Relaxed structures: P63mc BeO(11-20) on Fm-3m Mg2Si(110)

3 cells of BeO(11-20) on 2 of Mg2Si(110), with [1-100] along [1-10]; the film is strained by −3.5% and −4.0% in the plane and +2.2% along its normal. The learned potential PET-MAD placed the film on the substrate, for up to three pairs of terminations. DFT then relaxed up to 6 Å on each side of the interface, with the rest of the substrate held and the rest of the film rigid, and the same atoms of each slab alone.

The interface (72 Be, 40 Mg, 72 O and 20 Si atoms), relaxed in r2SCAN+rVV10:
204
Lattice="4.4702 0 0 0 12.6436 0 0 0 50.4" pbc="T T F"
Si 2.233 3.16 6.542
Si 2.233 9.482 6.542
Mg 4.47 1.705 6.657
Mg 4.47 4.61 6.662
Mg 4.47 8.026 6.657
Mg 4.47 10.932 6.662
Si 0.001 0.001 8.758
Mg 2.236 1.607 8.779
Mg 2.237 4.716 8.78
Si 0.001 6.322 8.758
Mg 2.236 7.928 8.779
Mg 2.237 11.038 8.78
Mg 0 1.58 11.032
Si 2.235 3.161 11.032
Mg 0 4.741 11.032
Mg 0 7.902 11.032
Si 2.235 9.483 11.032
Mg 0 11.063 11.032
Si 0 0 13.267
Mg 2.235 1.58 13.267
Mg 2.235 4.741 13.267
Si 0 6.322 13.267
Mg 2.235 7.902 13.267
Mg 2.235 11.063 13.267
Mg 0 1.58 15.502
Si 2.235 3.161 15.502
Mg 0 4.741 15.502
Mg 0 7.902 15.502
Si 2.235 9.483 15.502
Mg 0 11.063 15.502
Si 0 0 17.737
Mg 2.235 1.58 17.737
Mg 2.235 4.741 17.737
Si 0 6.322 17.737
Mg 2.235 7.902 17.737
Mg 2.235 11.063 17.737
Mg 0 1.58 19.972
Si 2.235 3.161 19.972
Mg 0 4.741 19.972
Mg 0 7.902 19.972
Si 2.235 9.483 19.972
Mg 0 11.063 19.972
Si 0.006 0.002 22.187
Mg 2.249 1.574 22.219
Mg 2.235 4.753 22.217
Si 4.466 6.326 22.188
Mg 2.223 7.897 22.221
Mg 2.237 11.075 22.218
Mg 0.069 1.559 24.449
Mg 4.444 4.765 24.442
Mg 0.028 11.09 24.446
Si 2.26 3.162 24.512
Mg 4.405 7.885 24.451
Si 2.213 9.488 24.518
Mg 2.008 4.837 26.631
Mg 2.004 7.829 26.649
Mg 2.47 11.16 26.649
Si 0.16 0.007 26.67
Mg 2.479 1.52 26.659
Si 4.316 6.324 26.668
O 3.005 2.553 28.957
O 1.488 4.608 28.961
Be 1.392 6.181 29.016
O 1.422 8.88 28.962
O 2.942 10.932 28.959
Be 3.034 12.503 29.03
O 2.827 6.784 29.141
O 1.602 0.46 29.152
Be 2.898 4.062 29.184
Be 1.528 10.389 29.181
Be 1.628 1.938 29.277
Be 2.794 8.261 29.282
Be 3.745 2.005 30.338
Be 0.745 4.149 30.342
Be 0.683 8.327 30.337
Be 3.684 10.47 30.343
O 3.758 0.406 30.385
O 0.769 2.546 30.412
O 3.69 4.628 30.395
Be 3.629 6.24 30.378
O 0.67 6.728 30.379
O 3.659 8.867 30.413
O 0.738 10.951 30.398
Be 0.799 12.562 30.385
O 3.004 2.518 31.748
O 1.422 8.839 31.749
O 1.47 0.418 31.797
Be 1.481 2.02 31.799
Be 2.968 4.127 31.777
O 1.444 4.634 31.754
Be 1.433 6.244 31.756
O 2.957 6.739 31.793
Be 2.946 8.341 31.799
Be 1.46 10.448 31.778
O 2.984 10.957 31.754
Be 2.993 12.566 31.76
O 3.689 0.415 33.145
Be 3.706 2.021 33.138
O 0.756 2.529 33.147
Be 0.731 4.136 33.135
O 3.675 4.627 33.142
Be 3.687 6.235 33.143
O 0.737 6.736 33.144
Be 0.721 8.341 33.137
O 3.67 8.85 33.147
Be 3.696 10.457 33.135
O 0.751 10.948 33.143
Be 0.74 12.557 33.145
O 1.439 0.417 34.517
Be 1.466 2.02 34.517
O 2.986 2.524 34.517
Be 2.964 4.128 34.517
O 1.439 4.631 34.517
Be 1.466 6.235 34.517
O 2.986 6.739 34.517
Be 2.964 8.343 34.517
O 1.439 8.846 34.517
Be 1.466 10.449 34.517
O 2.986 10.954 34.517
Be 2.964 12.557 34.517
O 3.674 0.417 35.891
Be 3.701 2.02 35.891
O 0.751 2.524 35.891
Be 0.729 4.128 35.891
O 3.674 4.631 35.891
Be 3.701 6.235 35.891
O 0.751 6.739 35.891
Be 0.729 8.343 35.891
O 3.674 8.846 35.891
Be 3.701 10.449 35.891
O 0.751 10.954 35.891
Be 0.729 12.557 35.891
O 1.439 0.417 37.266
Be 1.466 2.02 37.266
O 2.986 2.524 37.266
Be 2.964 4.128 37.266
O 1.439 4.631 37.266
Be 1.466 6.235 37.266
O 2.986 6.739 37.266
Be 2.964 8.343 37.266
O 1.439 8.846 37.266
Be 1.466 10.449 37.266
O 2.986 10.954 37.266
Be 2.964 12.557 37.266
O 3.674 0.417 38.64
Be 3.701 2.02 38.64
O 0.751 2.524 38.64
Be 0.729 4.128 38.64
O 3.674 4.631 38.64
Be 3.701 6.235 38.64
O 0.751 6.739 38.64
Be 0.729 8.343 38.64
O 3.674 8.846 38.64
Be 3.701 10.449 38.64
O 0.751 10.954 38.64
Be 0.729 12.557 38.64
O 1.439 0.417 40.014
Be 1.466 2.02 40.014
O 2.986 2.524 40.014
Be 2.964 4.128 40.014
O 1.439 4.631 40.014
Be 1.466 6.235 40.014
O 2.986 6.739 40.014
Be 2.964 8.343 40.014
O 1.439 8.846 40.014
Be 1.466 10.449 40.014
O 2.986 10.954 40.014
Be 2.964 12.557 40.014
O 3.672 0.415 41.386
Be 3.706 2.016 41.366
O 0.755 2.523 41.386
Be 0.721 4.124 41.367
O 3.672 4.629 41.386
Be 3.706 6.231 41.366
O 0.755 6.737 41.386
Be 0.721 8.339 41.367
O 3.672 8.844 41.386
Be 3.706 10.445 41.366
O 0.755 10.952 41.386
Be 0.721 12.553 41.367
O 2.992 2.526 42.749
O 2.992 6.74 42.749
O 2.992 10.955 42.749
O 1.435 0.418 42.751
Be 1.48 2.023 42.788
Be 2.947 4.13 42.789
O 1.435 4.633 42.751
Be 1.48 6.237 42.788
Be 2.947 8.345 42.789
O 1.435 8.847 42.751
Be 1.48 10.452 42.788
Be 2.947 12.559 42.789
Be 3.845 1.922 43.935
Be 0.584 4.029 43.938
Be 3.845 6.137 43.935
Be 0.584 8.244 43.938
Be 3.845 10.351 43.935
Be 0.584 12.459 43.938
O 3.672 0.434 44.124
O 0.756 2.541 44.126
O 3.672 4.648 44.124
O 0.756 6.755 44.126
O 3.672 8.863 44.124
O 0.756 10.97 44.126

The strained slab of P63mc BeO(11-20) alone (72 Be and 72 O atoms), relaxed in r2SCAN+rVV10:
144
Lattice="4.4702 0 0 0 12.6436 0 0 0 28.8" pbc="T T F"
O 1.429 0.42 6.84
O 2.98 2.528 6.84
O 1.429 4.635 6.84
O 2.98 6.742 6.84
O 1.429 8.849 6.84
O 2.98 10.957 6.839
Be 1.598 1.909 7.02
Be 2.811 4.016 7.02
Be 1.598 6.123 7.02
Be 2.811 8.23 7.02
Be 1.598 10.338 7.02
Be 2.811 12.445 7.02
O 3.66 0.404 8.215
Be 3.705 2.012 8.172
O 0.749 2.512 8.215
Be 0.704 4.12 8.173
O 3.66 4.619 8.215
Be 3.705 6.227 8.173
O 0.749 6.726 8.215
Be 0.704 8.334 8.173
O 3.66 8.834 8.215
Be 3.705 10.442 8.172
O 0.749 10.941 8.215
Be 0.704 12.549 8.172
O 1.426 0.402 9.587
Be 1.46 2.008 9.604
O 2.983 2.509 9.587
Be 2.949 4.115 9.604
O 1.426 4.617 9.587
Be 1.46 6.222 9.604
O 2.983 6.724 9.587
Be 2.949 8.33 9.603
O 1.426 8.831 9.587
Be 1.46 10.437 9.604
O 2.983 10.938 9.587
Be 2.949 12.544 9.603
O 3.666 0.403 10.965
Be 3.691 2.009 10.96
O 0.743 2.51 10.965
Be 0.718 4.116 10.96
O 3.666 4.618 10.965
Be 3.691 6.224 10.96
O 0.743 6.725 10.965
Be 0.718 8.331 10.96
O 3.666 8.832 10.965
Be 3.691 10.438 10.96
O 0.743 10.94 10.965
Be 0.718 12.545 10.96
O 1.43 0.403 12.335
Be 1.457 2.007 12.335
O 2.977 2.511 12.335
Be 2.955 4.115 12.335
O 1.43 4.618 12.335
Be 1.457 6.221 12.335
O 2.977 6.726 12.335
Be 2.955 8.329 12.335
O 1.43 8.832 12.335
Be 1.457 10.436 12.335
O 2.977 10.94 12.335
Be 2.955 12.544 12.335
O 3.665 0.403 13.709
Be 3.692 2.007 13.709
O 0.742 2.511 13.709
Be 0.72 4.115 13.709
O 3.665 4.618 13.709
Be 3.692 6.221 13.709
O 0.742 6.726 13.709
Be 0.72 8.329 13.709
O 3.665 8.832 13.709
Be 3.692 10.436 13.709
O 0.742 10.94 13.709
Be 0.72 12.544 13.709
O 1.43 0.403 15.084
Be 1.457 2.007 15.084
O 2.977 2.511 15.084
Be 2.955 4.115 15.084
O 1.43 4.618 15.084
Be 1.457 6.221 15.084
O 2.977 6.726 15.084
Be 2.955 8.329 15.084
O 1.43 8.832 15.084
Be 1.457 10.436 15.084
O 2.977 10.94 15.084
Be 2.955 12.544 15.084
O 3.665 0.403 16.458
Be 3.692 2.007 16.458
O 0.742 2.511 16.458
Be 0.72 4.115 16.458
O 3.665 4.618 16.458
Be 3.692 6.221 16.458
O 0.742 6.726 16.458
Be 0.72 8.329 16.458
O 3.665 8.832 16.458
Be 3.692 10.436 16.458
O 0.742 10.94 16.458
Be 0.72 12.544 16.458
O 1.43 0.403 17.832
Be 1.457 2.007 17.832
O 2.977 2.511 17.832
Be 2.955 4.115 17.832
O 1.43 4.618 17.832
Be 1.457 6.221 17.832
O 2.977 6.726 17.832
Be 2.955 8.329 17.832
O 1.43 8.832 17.832
Be 1.457 10.436 17.832
O 2.977 10.94 17.832
Be 2.955 12.544 17.832
O 3.663 0.401 19.204
Be 3.697 2.003 19.185
O 0.746 2.509 19.203
Be 0.712 4.111 19.185
O 3.663 4.616 19.204
Be 3.697 6.217 19.185
O 0.746 6.724 19.203
Be 0.712 8.325 19.185
O 3.663 8.83 19.204
Be 3.697 10.432 19.185
O 0.746 10.938 19.203
Be 0.712 12.54 19.185
O 1.426 0.405 20.569
Be 1.471 2.009 20.606
O 2.983 2.512 20.567
Be 2.938 4.116 20.607
O 1.426 4.619 20.569
Be 1.471 6.224 20.606
O 2.983 6.727 20.567
Be 2.938 8.331 20.607
O 1.426 8.834 20.569
Be 1.471 10.438 20.606
O 2.983 10.941 20.567
Be 2.938 12.546 20.607
Be 3.836 1.909 21.753
Be 0.575 4.016 21.756
Be 3.836 6.123 21.753
Be 0.575 8.231 21.756
Be 3.836 10.338 21.753
Be 0.575 12.445 21.756
O 3.663 0.42 21.942
O 0.747 2.527 21.944
O 3.663 4.635 21.942
O 0.747 6.742 21.944
O 3.663 8.849 21.942
O 0.747 10.957 21.944
